Relaxed point defects in BaAs2Se4 (P21/c)

Each is one defect in a periodic cell, named by the atoms that it adds and removes. Nearby atoms may have rearranged, and its site needn't be the most stable one. Unless it was free, the lattice is the bulk crystal's, which may come from another functional.

One interstitial Ba atom (As32Ba17Se64, charge +2), loosely relaxed in r2SCAN+rVV10:
113
Lattice="9.0689 -8.4979 0.0001 9.0689 8.4979 0.0001 -4.2655 0 20.1732" pbc="T T T"
As 14.888 -2.828 0.054
As 6.025 -3.028 0.337
As 9.009 2.889 0.344
Ba 6.567 0.884 0.513
Se 16.654 -1.223 0.602
As 8.403 -5.921 0.662
Se 13.048 -1.538 1.057
Se 4.014 -1.792 1.315
Se 10.044 -4.372 1.505
Se 7.721 -1.82 1.46
Se 10.165 4.519 1.531
Se 6.152 -5.058 1.721
Se 5.958 3.909 1.684
As 14.279 -0.014 2.5
As 1.246 -0.242 2.606
As 10.328 -0.208 2.679
As 5.12 -0.351 2.93
Se 8.538 -7.191 3.013
Se 3.197 1.163 3.138
Se 12.261 1.262 3.108
Se 8.625 1.392 3.076
Ba 12.618 -3.808 3.84
Ba 3.503 -3.936 3.965
Ba 8.002 4.692 4.065
Ba 8.028 -3.841 4.169
Se 14.737 -1.286 4.474
Se 1.242 -1.494 4.648
Se 10.326 -1.5 4.713
Se 5.618 -1.509 4.895
Se 5.676 2.716 5.497
Se 5.677 -5.773 5.609
Se 10.4 -5.554 5.758
Se 10.349 2.955 5.817
Ba 8.067 -7.99 6.162
Ba 8.084 0.53 6.19
Ba 3.384 0.395 6.546
Ba 12.478 0.382 6.478
Se 12.799 -3.028 7.139
Se 3.658 -3.038 7.239
Se 7.397 5.532 7.162
Se 7.378 -2.97 7.253
As 5.655 3.983 7.568
As 5.616 -4.499 7.67
As 10.782 -4.299 7.784
As 10.725 4.183 7.864
Se 0.92 -0.568 8.51
Se 10.006 -0.518 8.558
Se 6.033 0.013 8.635
Se 15.113 -0.034 8.589
Se 2.941 2.613 9.147
Se 11.995 2.608 9.195
Se 8.359 -5.651 9.32
Se 8.354 2.881 9.421
As 7.39 6.756 9.595
As 7.351 -1.698 9.675
As 1.026 1.292 10.045
As 12.817 -1.343 10.102
As 10.104 1.311 10.114
As 3.723 -1.3 10.19
As 6.482 -6.831 10.556
As 6.466 1.719 10.607
Se 5.492 5.598 10.826
Se 5.463 -2.87 10.872
Se 10.915 -2.639 11.03
Se 1.834 -2.612 11.119
Se -1.222 -0.029 11.57
Se 7.777 -0.007 11.636
Se 12.911 0.504 11.643
Se 3.812 0.53 11.747
As 3.114 4.264 12.332
As 3.093 -4.192 12.457
As 8.165 -4.038 12.527
As 8.211 4.476 12.615
Se 1.067 2.983 12.924
Se 6.424 -5.564 12.974
Se 6.464 2.934 13.039
Se 10.151 3.021 13.091
Ba 10.44 -0.394 13.687
Ba 1.376 -0.431 13.831
Ba 5.778 7.908 13.947
Ba 5.777 -0.509 14.083
Se 3.56 5.506 14.368
Se 3.513 -2.957 14.499
Se 8.113 -2.739 14.578
Se 8.183 5.751 14.676
Se 12.619 1.475 15.442
Se -0.985 1.267 15.509
Se 3.552 1.496 15.572
Se 8.248 1.296 15.69
Ba 1.28 3.979 16.018
Ba 5.858 -4.776 16.133
Ba 5.991 3.741 16.146
Ba 10.373 3.897 16.369
Se 10.653 -1.232 17.049
Se 5.261 7.22 17.172
Se 5.381 -1.297 17.275
Se 1.578 -1.171 17.422
As 12.547 0.278 17.511
As -0.662 0.233 17.628
As 3.563 0.218 17.584
As 8.692 0.117 17.716
Se 0.555 2.128 18.51
Se 8 4.906 18.469
Se 7.631 -3.498 18.599
Se 4.015 4.401 18.678
Se 3.846 -4.227 18.76
Se 10.013 1.686 19.042
Se 6.24 -7.056 19.088
Se 6.41 1.561 19.326
As 5.435 -2.644 19.64
As 5.263 6.242 19.617
As 7.779 -5.502 20.019
As 8.201 3.08 19.976

One interstitial Ba atom (As32Ba17Se64, charge +1, atomic moments summing to 0.5 μB), loosely relaxed in r2SCAN+rVV10:
113
Lattice="9.0689 -8.4979 0.0001 9.0689 8.4979 0.0001 -4.2655 0 20.1732" pbc="T T T"
As 14.897 -2.892 0.085
As 8.916 2.881 0.076
As 6.006 -3.036 0.367
Ba 6.571 0.836 0.481
As 8.412 -5.938 0.634
Se 7.552 7.182 0.842
Se 13.025 -1.584 1.089
Se 4.02 -1.764 1.334
Se 10.036 -4.384 1.491
Se 7.725 -1.846 1.487
Se 10.119 4.527 1.477
Se 6.131 -5.076 1.726
Se 5.91 3.827 1.694
As 14.238 -0.025 2.498
As 1.292 -0.248 2.603
As 10.285 -0.191 2.683
As 5.153 -0.321 2.945
Se 8.565 -7.2 2.99
Se 12.227 1.266 3.101
Se 8.607 1.426 3.063
Se 3.247 1.185 3.168
Ba 12.6 -3.822 3.829
Ba 3.498 -3.931 3.928
Ba 7.977 4.724 4.01
Ba 8.019 -3.856 4.156
Se 14.699 -1.29 4.483
Se 1.249 -1.508 4.647
Se 10.306 -1.508 4.714
Se 5.624 -1.514 4.897
Se 5.671 2.732 5.509
Se 5.668 -5.775 5.607
Se 10.387 -5.565 5.758
Se 10.336 2.966 5.801
Ba 8.054 -8.017 6.119
Ba 8.073 0.535 6.161
Ba 3.385 0.387 6.532
Ba 12.462 0.382 6.465
Se 12.788 -3.033 7.132
Se 3.66 -3.045 7.225
Se 7.404 5.53 7.151
Se 7.383 -2.988 7.259
As 5.655 3.991 7.577
As 5.614 -4.509 7.673
As 10.777 -4.311 7.785
As 10.724 4.183 7.851
Se 0.908 -0.555 8.496
Se 9.991 -0.509 8.549
Se 6.033 0.025 8.633
Se 15.116 -0.02 8.573
Se 2.94 2.602 9.147
Se 11.989 2.604 9.185
Se 8.368 -5.645 9.347
Se 8.354 2.889 9.436
As 7.386 6.765 9.575
As 7.35 -1.688 9.664
As 12.822 -1.34 10.089
As 1.024 1.286 10.056
As 10.1 1.311 10.119
As 3.729 -1.294 10.185
As 6.488 -6.83 10.577
As 6.471 1.725 10.641
Se 5.491 5.593 10.799
Se 5.462 -2.867 10.864
Se 10.923 -2.635 11.03
Se 1.837 -2.604 11.117
Se -1.223 -0.039 11.577
Se 7.787 -0.01 11.646
Se 12.916 0.495 11.643
Se 3.826 0.522 11.757
As 3.124 4.27 12.339
As 3.092 -4.188 12.455
As 8.196 -4.028 12.531
As 8.215 4.485 12.607
Se 6.439 -5.545 12.963
Se 1.082 2.992 12.954
Se 6.466 2.945 13.055
Se 10.151 3.024 13.088
Ba 10.459 -0.395 13.723
Ba 1.375 -0.424 13.85
Ba 5.78 7.941 14
Ba 5.794 -0.502 14.109
Se 3.576 5.513 14.366
Se 3.516 -2.953 14.494
Se 8.132 -2.748 14.592
Se 8.186 5.745 14.668
Se 12.611 1.522 15.416
Se -0.975 1.301 15.508
Se 3.559 1.505 15.537
Se 8.266 1.3 15.681
Ba 5.856 -4.77 16.14
Ba 1.323 3.993 16.083
Ba 5.977 3.778 16.214
Ba 10.369 3.889 16.383
Se 10.715 -1.242 17.076
Se 5.359 7.215 17.144
Se 5.342 -1.309 17.263
Se 1.544 -1.177 17.377
As 3.532 0.222 17.545
As 12.674 0.248 17.468
As -0.705 0.219 17.611
As 8.736 0.093 17.691
Se 0.546 2.095 18.517
Se 8.041 4.932 18.492
Se 7.62 -3.481 18.587
Se 3.939 4.456 18.652
Se 3.839 -4.226 18.759
Se 10.018 1.672 19.031
Se 6.235 -7.037 19.089
Se 6.399 1.595 19.148
As 5.426 -2.651 19.65
As 8.18 3.066 19.941
As 7.8 -5.492 19.994
As 5.346 6.319 20.023

One interstitial As atom (As33Ba16Se64, charge +5), loosely relaxed in r2SCAN+rVV10:
113
Lattice="9.0689 -8.4979 0.0001 9.0689 8.4979 0.0001 -4.2655 0 20.1732" pbc="T T T"
As 12.26 2.894 0.028
As 5.83 -2.912 0.184
As 8.72 2.673 0.336
As 8.589 -5.875 0.514
Se 16.558 -1.16 0.786
Se 13.038 -1.504 0.922
Se 3.773 -1.763 1.074
Se 7.237 -1.253 1.293
Se 10.006 -4.181 1.453
Se 10.042 4.318 1.467
Se 5.9 -4.804 1.645
Se 6.04 3.663 1.582
As 14.41 0.01 2.271
As 1.278 -0.177 2.517
As 5.149 -0.558 2.616
As 10.325 -0.261 2.566
Se 8.561 -7.128 2.896
Se 3.227 1.21 2.938
Se 12.196 1.252 2.907
As 6.378 1.794 2.963
Se 8.822 1.629 3.27
Ba 12.595 -3.829 3.666
Ba 3.482 -3.873 3.855
Ba 7.999 -3.78 3.923
Ba 7.973 5.016 3.942
Se 14.7 -1.209 4.308
Se 10.321 -1.459 4.623
Se 1.299 -1.386 4.62
Se 5.922 -1.487 4.946
Se 5.85 2.669 5.113
Se 5.639 -5.7 5.483
Se 10.386 -5.475 5.637
Se 10.366 3.095 5.807
Ba 8.052 -7.873 6.045
Ba 3.448 0.483 6.334
Ba 12.502 0.457 6.328
Ba 8.199 0.732 6.421
Se 7.145 -2.702 6.9
Se 12.81 -3.002 7.014
Se 7.391 5.56 7.114
Se 3.657 -2.952 7.18
As 5.575 -4.426 7.514
As 10.761 -4.273 7.68
As 10.755 4.259 7.875
As 5.603 4.373 8.133
Se 0.871 -0.471 8.469
Se 15.126 0.016 8.517
Se 10.192 -0.53 8.577
Se 5.93 0.045 8.632
Se 2.905 2.597 9.009
Se 12.068 2.66 9.143
Se 8.29 -5.555 9.331
Se 8.399 2.837 9.381
As 7.663 6.945 9.378
As 7.228 -1.666 9.685
As 12.718 -1.446 9.981
As 0.976 1.417 10.047
As 10.218 1.329 10.095
As 3.649 -1.301 10.218
Se 5.566 5.373 10.412
As 6.43 -6.833 10.509
As 6.468 1.726 10.583
Se 5.43 -2.856 10.885
Se 10.9 -2.759 11.024
Se 1.795 -2.645 11.157
Se 7.798 -0.055 11.534
Se -1.254 -0.034 11.52
Se 12.955 0.294 11.595
Se 3.778 0.558 11.719
As 3.088 4.185 12.405
As 3.09 -4.235 12.467
As 8.167 -4.098 12.649
As 8.275 4.391 12.661
Se 6.411 -5.644 13.012
Se 6.545 2.822 13.045
Se 1.06 2.928 13.025
Se 10.198 2.921 13.13
Ba 10.461 -0.547 13.689
Ba 1.371 -0.466 13.847
Ba 5.774 -0.628 13.994
Ba 5.841 7.97 14.067
Se 3.532 5.446 14.424
Se 3.494 -3.028 14.508
Se 8.161 -2.837 14.715
Se 8.166 5.681 14.708
Se 12.528 1.297 15.642
Se 3.577 1.384 15.619
Se -0.866 1.246 15.747
Se 8.283 1.167 15.718
Ba 5.824 -4.853 16.13
Ba 5.933 3.632 16.112
Ba 1.287 3.746 16.289
Ba 10.365 3.817 16.379
Se 5.405 -1.342 17.134
Se 1.589 -1.262 17.241
Se 5.318 7.072 17.162
Se 10.622 -1.327 17.449
As 3.584 0.135 17.665
As 12.692 0.135 17.724
As -0.427 0.06 17.781
As 8.573 0.113 17.823
Se 7.724 -3.692 18.558
Se 7.784 4.831 18.618
Se 3.883 -4.094 18.72
Se 3.983 4.317 18.7
Se 0.771 1.724 19.1
Se 9.873 1.728 19.121
Se 6.189 -7.102 19.445
As 5.63 -2.617 19.43
Se 6.255 1.412 19.351
As 5.642 5.888 19.532
As 10.676 -2.459 19.919
As -1.135 2.875 20.17

One interstitial As atom (As33Ba16Se64, charge +3), loosely relaxed in r2SCAN+rVV10:
113
Lattice="9.0689 -8.4979 0.0001 9.0689 8.4979 0.0001 -4.2655 0 20.1732" pbc="T T T"
As 5.829 -2.897 0.073
As 14.898 -2.886 0.101
As 8.856 -5.772 0.232
As 8.604 2.585 0.465
Se 7.59 -1.319 0.703
Se 3.943 -1.596 1.019
Se 12.973 -1.603 1.05
Se 7.7 6.923 1.195
As 15.963 0.713 1.286
Se 10.069 -4.169 1.49
Se 10.011 4.264 1.459
Se 5.913 -4.713 1.639
Se 5.91 3.749 1.576
As 5.125 0.01 2.406
As 1.219 -0.3 2.618
As 10.307 -0.195 2.568
As 14.081 -0.263 2.688
Se 8.562 1.341 2.931
Se 3.071 1.262 3.015
Se 12.276 1.3 3.049
Se 8.464 -7.172 3.073
Ba 12.569 -3.851 3.798
Ba 3.52 -3.783 3.794
Ba 7.929 -3.666 3.962
Ba 7.98 4.639 4.007
Se 5.613 -1.219 4.396
Se 10.332 -1.442 4.611
Se 1.191 -1.481 4.672
Se 14.857 -1.407 4.706
Se 5.685 -5.727 5.426
Se 5.619 2.728 5.459
Se 10.328 -5.518 5.643
Se 10.371 2.994 5.686
Ba 8.053 0.557 6.13
Ba 8.074 -7.851 6.314
Ba 3.389 0.409 6.409
Ba 12.46 0.461 6.44
Se 7.161 5.714 6.957
Se 3.728 -2.972 7.083
Se 12.683 -3.008 7.101
Se 7.404 -2.901 7.091
As 5.67 -4.449 7.493
As 5.564 4.039 7.492
As 10.686 -4.306 7.716
As 10.783 4.253 7.711
Se 0.989 -0.555 8.517
Se 10.027 -0.49 8.474
Se 6.012 -0.016 8.575
Se 15.017 0.015 8.63
Se 2.914 2.642 9.056
Se 12.011 2.675 9.066
Se 8.329 -5.652 9.314
Se 8.308 2.917 9.271
As 7.369 -1.704 9.61
As 7.275 6.793 9.659
As 1.06 1.312 10.019
As 10.092 1.381 9.981
As 3.746 -1.368 10.153
As 12.73 -1.344 10.169
As 6.464 1.699 10.517
As 6.448 -6.792 10.552
Se 5.532 -2.9 10.856
Se 5.45 5.603 10.858
Se 1.858 -2.677 11.1
Se 10.855 -2.659 11.102
Se -1.269 -0.045 11.529
Se 7.839 0.005 11.531
Se 3.829 0.497 11.667
Se 12.843 0.513 11.686
As 3.112 -4.268 12.435
As 3.059 4.248 12.42
As 8.208 -4.089 12.64
As 8.214 4.423 12.627
Se 6.47 2.87 12.993
Se 10.155 2.947 13.046
Se 6.483 -5.653 13.062
Se 1.075 2.934 13.061
Ba 1.395 -0.491 13.746
Ba 10.453 -0.457 13.801
Ba 5.807 -0.629 13.978
Ba 5.79 7.92 13.989
Se 3.544 -3.055 14.481
Se 3.494 5.476 14.454
Se 8.206 -2.802 14.696
Se 8.16 5.696 14.691
Se 3.569 1.388 15.48
Se 12.669 1.436 15.632
Se -0.807 1.209 15.706
Se 8.191 1.226 15.692
Ba 5.857 3.677 16.054
Ba 6.031 -4.82 16.187
Ba 1.316 3.765 16.35
Ba 10.356 3.8 16.275
Se 1.607 -1.315 17.102
Se 5.374 7.131 17.125
Se 5.28 -1.35 17.229
Se 10.678 -1.27 17.211
As 12.653 0.149 17.646
As 3.504 0.194 17.557
As -0.376 0.008 17.731
As 8.626 0.026 17.71
Se 8.091 -3.678 18.602
Se 7.74 4.76 18.552
Se 3.982 -4.149 18.661
Se 3.92 4.299 18.669
Se 9.789 1.73 19.01
Se 0.904 1.577 19.09
Se 6.312 -7.033 19.207
Se 6.177 1.351 19.416
As 5.633 5.826 19.407
As 5.258 -2.37 19.695
As -0.937 2.903 20.048
As 7.903 2.858 20.167

One interstitial As atom (As33Ba16Se64, charge +4, atomic moments summing to 0.7 μB), loosely relaxed in r2SCAN+rVV10:
113
Lattice="9.0689 -8.4979 0.0001 9.0689 8.4979 0.0001 -4.2655 0 20.1732" pbc="T T T"
As 3.098 2.884 0
As 5.853 -2.969 0.145
As 12.249 2.853 0.071
As 8.687 2.671 0.356
As 8.554 -5.925 0.552
Se 13.02 -1.493 0.945
Se 16.504 -1.166 0.853
Se 3.732 -1.894 1.051
Se 7.376 -1.347 1.07
Se 9.965 -4.224 1.484
Se 10.041 4.318 1.453
Se 6.024 3.694 1.628
Se 5.945 -4.837 1.651
As 5.118 -0.401 2.342
As 14.461 0 2.262
As 1.283 -0.195 2.526
As 10.33 -0.206 2.556
Se 8.554 -7.153 2.907
Se 3.204 1.228 2.922
Se 12.2 1.278 2.902
As 6.375 1.865 3.067
Se 8.835 1.698 3.269
Ba 12.59 -3.797 3.688
Ba 3.483 -3.85 3.846
Ba 7.98 5.05 3.947
Ba 7.933 -3.654 3.954
Se 14.705 -1.19 4.326
Se 5.661 -1.307 4.488
Se 1.284 -1.366 4.645
Se 10.332 -1.418 4.613
Se 5.864 2.775 5.218
Se 5.681 -5.665 5.452
Se 10.385 -5.457 5.621
Se 10.342 3.112 5.817
Ba 8.051 -7.835 6.066
Ba 3.464 0.493 6.299
Ba 12.501 0.519 6.322
Ba 8.153 0.645 6.346
Se 12.78 -2.971 7.041
Se 3.732 -2.92 7.142
Se 7.385 -2.85 7.093
Se 7.386 5.589 7.128
As 5.66 -4.409 7.518
As 10.742 -4.288 7.689
As 10.81 4.308 7.85
As 5.583 4.4 8.139
Se 0.864 -0.491 8.472
Se 10.172 -0.508 8.546
Se 15.124 0.028 8.535
Se 5.972 -0.001 8.624
Se 2.907 2.574 9.007
Se 12.072 2.671 9.126
Se 8.391 2.844 9.345
Se 8.324 -5.59 9.35
As 7.675 6.949 9.366
As 7.312 -1.718 9.632
As 12.72 -1.437 9.993
As 1 1.384 10.073
As 10.201 1.35 10.07
As 3.696 -1.321 10.209
Se 5.542 5.385 10.424
As 6.453 -6.841 10.529
As 6.509 1.69 10.573
Se 5.472 -2.884 10.854
Se 10.888 -2.75 11.024
Se 1.829 -2.654 11.16
Se -1.237 -0.043 11.542
Se 7.836 -0.038 11.572
Se 12.952 0.301 11.612
Se 3.807 0.524 11.731
As 3.075 4.192 12.405
As 3.101 -4.25 12.473
As 8.164 -4.1 12.665
As 8.27 4.403 12.672
Se 6.409 -5.643 13.037
Se 1.058 2.929 13.044
Se 6.506 2.873 13.024
Se 10.192 2.92 13.134
Ba 10.446 -0.532 13.695
Ba 1.38 -0.474 13.846
Ba 5.799 -0.613 14.015
Ba 5.845 7.975 14.067
Se 3.513 5.455 14.424
Se 3.512 -3.035 14.512
Se 8.168 -2.837 14.732
Se 8.167 5.685 14.73
Se 3.558 1.38 15.615
Se 8.274 1.171 15.74
Se 12.529 1.292 15.662
Se -0.864 1.241 15.764
Ba 5.895 3.632 16.078
Ba 5.839 -4.857 16.152
Ba 1.278 3.742 16.325
Ba 10.368 3.815 16.38
Se 5.326 7.05 17.128
Se 1.58 -1.274 17.238
Se 5.363 -1.346 17.179
Se 10.615 -1.337 17.474
As 3.553 0.142 17.678
As 12.712 0.109 17.731
As -0.433 0.048 17.799
As 8.56 0.096 17.835
Se 7.696 -3.684 18.591
Se 7.755 4.741 18.571
Se 3.857 -4.183 18.7
Se 3.979 4.315 18.707
Se 0.757 1.708 19.13
Se 9.856 1.708 19.138
Se 6.236 1.373 19.424
Se 6.184 -7.133 19.461
As 5.514 -2.654 19.485
As 5.715 5.842 19.5
As 10.645 -2.479 19.954

One interstitial As atom (As33Ba16Se64, charge +2, atomic moments summing to 0.6 μB), loosely relaxed in r2SCAN+rVV10:
113
Lattice="9.0689 -8.4979 0.0001 9.0689 8.4979 0.0001 -4.2655 0 20.1732" pbc="T T T"
As 5.851 -2.942 0.09
As 14.866 -2.823 0.096
As 8.904 -5.789 0.21
As 8.569 2.573 0.483
Se 7.609 -1.401 0.777
Se 3.954 -1.641 1.018
Se 7.695 7.018 1.042
Se 12.954 -1.56 1.077
As 16.103 0.945 1.057
Se 10.166 -4.049 1.519
Se 9.972 4.26 1.477
Se 5.889 3.81 1.581
Se 5.945 -4.794 1.655
As 5.168 -0.035 2.395
As 1.234 -0.26 2.561
As 10.253 -0.189 2.608
As 14.1 -0.108 2.606
Se 8.51 -7.134 3.006
Se 3.126 1.245 2.983
Se 8.49 1.353 2.951
Se 12.176 1.313 3.102
Ba 3.509 -3.803 3.801
Ba 12.565 -3.795 3.807
Ba 7.948 -3.668 3.962
Ba 7.927 4.721 4.02
Se 5.617 -1.236 4.415
Se 1.19 -1.46 4.616
Se 14.705 -1.315 4.578
Se 10.271 -1.425 4.666
Se 5.682 -5.725 5.436
Se 5.629 2.759 5.453
Se 10.321 -5.521 5.642
Se 10.336 3.022 5.703
Ba 8.044 0.577 6.148
Ba 8.04 -7.926 6.221
Ba 3.382 0.418 6.393
Ba 12.441 0.462 6.447
Se 3.705 -2.986 7.096
Se 12.713 -3.001 7.102
Se 7.39 -2.909 7.101
Se 7.329 5.582 7.116
As 5.655 -4.457 7.506
As 5.592 4.028 7.52
As 10.713 -4.31 7.71
As 10.759 4.243 7.745
Se 0.963 -0.557 8.475
Se 10.012 -0.509 8.486
Se 6.003 -0.014 8.592
Se 15.046 -0.025 8.62
Se 2.921 2.628 9.055
Se 12.007 2.656 9.087
Se 8.329 -5.658 9.304
Se 8.328 2.883 9.321
As 7.364 -1.718 9.599
As 7.323 6.75 9.621
As 1.047 1.301 9.992
As 10.105 1.344 10.013
As 3.731 -1.365 10.152
As 12.761 -1.366 10.161
As 6.474 1.684 10.55
As 6.473 -6.827 10.556
Se 5.51 -2.909 10.827
Se 5.475 5.577 10.837
Se 1.842 -2.677 11.091
Se 10.872 -2.672 11.091
Se -1.233 -0.039 11.553
Se 7.836 -0.023 11.554
Se 3.826 0.488 11.677
Se 12.87 0.483 11.69
As 3.104 -4.261 12.427
As 3.067 4.241 12.423
As 8.199 -4.083 12.625
As 8.212 4.419 12.632
Se 6.457 -5.626 13.045
Se 6.47 2.872 13.019
Se 1.071 2.944 13.057
Se 10.156 2.951 13.064
Ba 1.401 -0.485 13.756
Ba 10.455 -0.455 13.785
Ba 5.795 -0.605 14.015
Ba 5.801 7.923 14
Se 3.535 -3.055 14.475
Se 3.497 5.479 14.455
Se 8.205 -2.802 14.681
Se 8.166 5.694 14.697
Se 3.562 1.421 15.487
Se 12.659 1.444 15.59
Se -0.811 1.204 15.708
Se 8.201 1.234 15.714
Ba 5.865 3.69 16.089
Ba 6.012 -4.803 16.167
Ba 10.347 3.813 16.322
Ba 1.303 3.769 16.353
Se 1.632 -1.32 17.121
Se 5.311 -1.376 17.179
Se 10.654 -1.286 17.162
Se 5.346 7.137 17.156
As 3.569 0.169 17.545
As 12.621 0.158 17.611
As -0.348 0.005 17.733
As 8.61 -0.011 17.709
Se 8.06 -3.715 18.566
Se 7.736 4.755 18.586
Se 3.967 -4.179 18.659
Se 3.896 4.285 18.67
Se 9.784 1.699 19.011
Se 0.925 1.578 19.091
Se 6.323 -7.097 19.226
Se 6.154 1.349 19.444
As 5.54 5.822 19.474
As 5.31 -2.443 19.808
As -0.928 2.908 20.049
As 7.892 2.867 20.162

Se in place of one Ba atom (As32Ba15Se65, charge +2), loosely relaxed in r2SCAN+rVV10:
112
Lattice="9.0689 -8.4979 0.0001 9.0689 8.4979 0.0001 -4.2655 0 20.1732" pbc="T T T"
As 5.844 -2.885 0.05
As 8.626 -5.949 0.514
As 8.229 2.734 0.619
Se 7.747 7.111 0.701
Se 7.63 -1.389 0.753
Se 3.951 -1.561 1.022
Se 13.18 -1.78 1.085
Se 10.043 -4.281 1.481
Se 6.12 3.698 1.532
Se 5.954 -4.713 1.6
As 10.758 0.039 1.589
Se 9.913 4.132 1.623
As 14.469 -0.118 2.311
As 5.163 0.066 2.368
As 1.315 -0.113 2.583
Se 12.475 1.295 2.738
Se 8.614 -7.092 3.025
Se 8.961 0.803 3.035
Se 3.195 1.41 3.001
Ba 3.524 -3.718 3.708
Ba 7.933 -3.479 3.839
Ba 7.844 4.971 3.994
Se 10.052 -0.975 4.318
Se 14.603 -1.214 4.418
Se 5.629 -1.115 4.415
Se 1.267 -1.391 4.633
Se 12.036 -3.324 5.064
Se 5.717 -5.669 5.342
Se 5.677 2.926 5.462
Se 10.327 3.09 5.588
Se 10.427 -5.09 5.702
Ba 7.981 -8.019 6.089
Ba 12.41 0.533 6.193
Ba 3.418 0.541 6.295
Ba 8.011 0.752 6.278
Se 3.73 -2.951 7.019
Se 7.389 -2.92 7.1
Se 12.895 -2.827 7.158
Se 7.624 5.633 7.176
As 5.617 -4.475 7.436
As 5.822 4.104 7.492
As 10.781 4.259 7.647
As 10.303 -4.264 8.046
Se 1.043 -0.546 8.429
Se 10.065 -0.539 8.383
Se 5.948 -0.058 8.604
Se 15.022 0.069 8.603
Se 8.511 -5.727 8.826
Se 12.022 2.625 8.957
Se 2.928 2.763 9.007
Se 8.368 2.819 9.31
As 7.311 -1.771 9.585
As 7.41 6.918 9.572
As 1.139 1.321 9.922
As 10.157 1.289 9.918
As 3.697 -1.417 10.148
As 12.877 -1.36 10.111
As 6.486 1.624 10.559
Se 5.498 -2.96 10.817
Se 5.544 5.645 10.831
As 6.079 -6.88 10.857
Se 1.807 -2.7 11.124
Se 10.953 -2.52 11.164
Se 7.853 -0.064 11.563
Se -1.246 0.129 11.557
Se 3.799 0.454 11.655
Se 13.041 0.552 11.721
As 3.065 -4.272 12.48
As 3.067 4.29 12.471
As 8.126 -4.128 12.598
As 8.235 4.361 12.636
Se 6.444 2.859 13.005
Se 1.052 2.954 13.006
Se 10.151 2.882 13.107
Se 6.346 -5.649 13.157
Ba 1.393 -0.489 13.815
Ba 10.389 -0.467 13.947
Ba 5.775 -0.594 14.047
Ba 5.887 7.872 14.137
Se 3.501 -3.065 14.507
Se 3.495 5.48 14.513
Se 8.13 -2.878 14.64
Se 8.219 5.628 14.694
Se 3.544 1.428 15.525
Se 12.669 1.314 15.611
Se -0.864 1.181 15.766
Se 8.18 1.157 15.874
Ba 5.926 3.656 16.088
Ba 5.899 -4.856 16.295
Ba 1.248 3.724 16.405
Ba 10.363 3.727 16.444
Se 1.592 -1.339 17.117
Se 5.289 -1.379 17.196
Se 10.64 -1.357 17.236
Se 5.283 6.958 17.3
As 3.522 0.129 17.58
As 12.597 0.054 17.674
As -0.398 -0.042 17.793
As 8.623 -0.028 17.937
Se 7.94 -3.755 18.536
Se 7.871 4.624 18.514
Se 3.847 -4.282 18.709
Se 3.999 4.115 18.736
Se 0.831 1.573 19.104
Se 10.004 1.561 19.173
Se 6.224 -7.131 19.412
Se 6.372 1.251 19.571
As 5.224 -2.61 19.737
As 5.381 5.859 19.735
As 10.766 -2.855 20.142
As -1.07 2.904 20.079
As 8.131 2.888 20.15

Se in place of one Ba atom (As32Ba15Se65, charge -2), loosely relaxed in r2SCAN+rVV10:
112
Lattice="9.0689 -8.4979 0.0001 9.0689 8.4979 0.0001 -4.2655 0 20.1732" pbc="T T T"
As 5.904 -2.917 0.175
As 8.539 -6.111 0.28
Se 7.763 7.113 0.555
Se 13.377 -1.279 0.799
Se 7.737 -1.471 0.939
Se 3.985 -1.625 1.068
As 8.204 2.555 1.089
Se 9.928 -4.517 1.432
Se 9.946 4.216 1.54
Se 6.071 3.791 1.568
Se 5.953 -4.788 1.656
Se 12.119 -2.459 2.371
As 5.188 -0.018 2.452
As 14.467 0.257 2.513
As 1.33 -0.227 2.597
As 10.523 -0.518 2.66
Se 8.609 -7.215 2.907
Se 12.278 1.238 3.002
Se 3.198 1.308 3.03
Se 8.416 1.461 3.155
Ba 3.483 -3.815 3.743
Ba 8 -3.712 3.983
Ba 7.872 4.801 4.053
Se 14.751 -1.127 4.38
Se 5.61 -1.259 4.469
Se 1.239 -1.469 4.675
Se 10.09 -1.342 4.839
Se 5.664 -5.683 5.491
Se 5.561 2.868 5.457
Se 10.31 -5.512 5.675
Se 10.336 3.039 5.725
Ba 8.058 -7.917 6.093
Ba 7.937 0.739 6.228
Ba 12.451 0.411 6.339
Ba 3.372 0.502 6.329
Se 12.711 -2.957 7.047
Se 3.703 -2.963 7.107
Se 7.37 -2.905 7.154
Se 7.317 5.582 7.175
As 5.5 4.047 7.518
As 5.619 -4.449 7.56
As 10.733 -4.281 7.666
As 10.771 4.242 7.757
Se 0.945 -0.495 8.463
Se 9.975 -0.48 8.464
Se 5.937 0 8.644
Se 15.076 0.045 8.594
Se 2.927 2.65 9.057
Se 12.009 2.624 9.079
Se 8.343 -5.613 9.411
Se 8.329 2.883 9.38
As 7.336 6.78 9.53
As 7.344 -1.71 9.561
As 1.06 1.329 10.021
As 10.104 1.326 10.036
As 12.79 -1.342 10.143
As 3.739 -1.353 10.181
As 6.519 -6.829 10.651
As 6.492 1.686 10.658
Se 5.509 -2.916 10.828
Se 5.493 5.605 10.8
Se 1.853 -2.67 11.149
Se 10.903 -2.653 11.108
Se -1.189 -0.047 11.617
Se 7.861 -0.031 11.62
Se 12.889 0.455 11.745
Se 3.848 0.463 11.754
As 3.102 4.244 12.415
As 3.103 -4.275 12.474
As 8.247 4.447 12.627
As 8.23 -4.066 12.664
Se 6.457 2.947 13.029
Se 6.468 -5.592 13.074
Se 10.153 2.936 13.093
Se 1.1 2.958 13.103
Ba 1.421 -0.47 13.836
Ba 10.473 -0.482 13.903
Ba 5.821 -0.581 14.1
Ba 5.839 7.924 14.074
Se 3.552 5.456 14.442
Se 3.546 -3.061 14.508
Se 8.187 -2.822 14.733
Se 8.226 5.681 14.696
Se 3.592 1.439 15.55
Se 12.666 1.39 15.571
Se 8.173 1.264 15.721
Se -0.777 1.204 15.758
Ba 5.968 -4.874 16.237
Ba 5.935 3.717 16.211
Ba 10.381 3.743 16.415
Ba 1.336 3.821 16.42
Se 1.672 -1.339 17.146
Se 5.355 -1.399 17.218
Se 10.705 -1.352 17.191
Se 5.482 7.103 17.196
As 12.63 0.007 17.603
As 3.607 0.141 17.6
As -0.338 -0.037 17.779
As 8.257 0.153 17.861
Se 8.009 4.784 18.525
Se 7.945 -3.792 18.554
Se 3.914 -4.278 18.682
Se 3.865 4.172 18.678
Se 6.389 1.414 19.017
Se 0.869 1.573 19.124
Se 9.892 1.551 19.052
Se 6.264 -7.173 19.324
As 5.377 5.809 19.603
As 5.299 -2.711 19.901
As 1.902 5.534 19.907
As 8.036 2.89 20.016
As -1.059 2.872 20.093
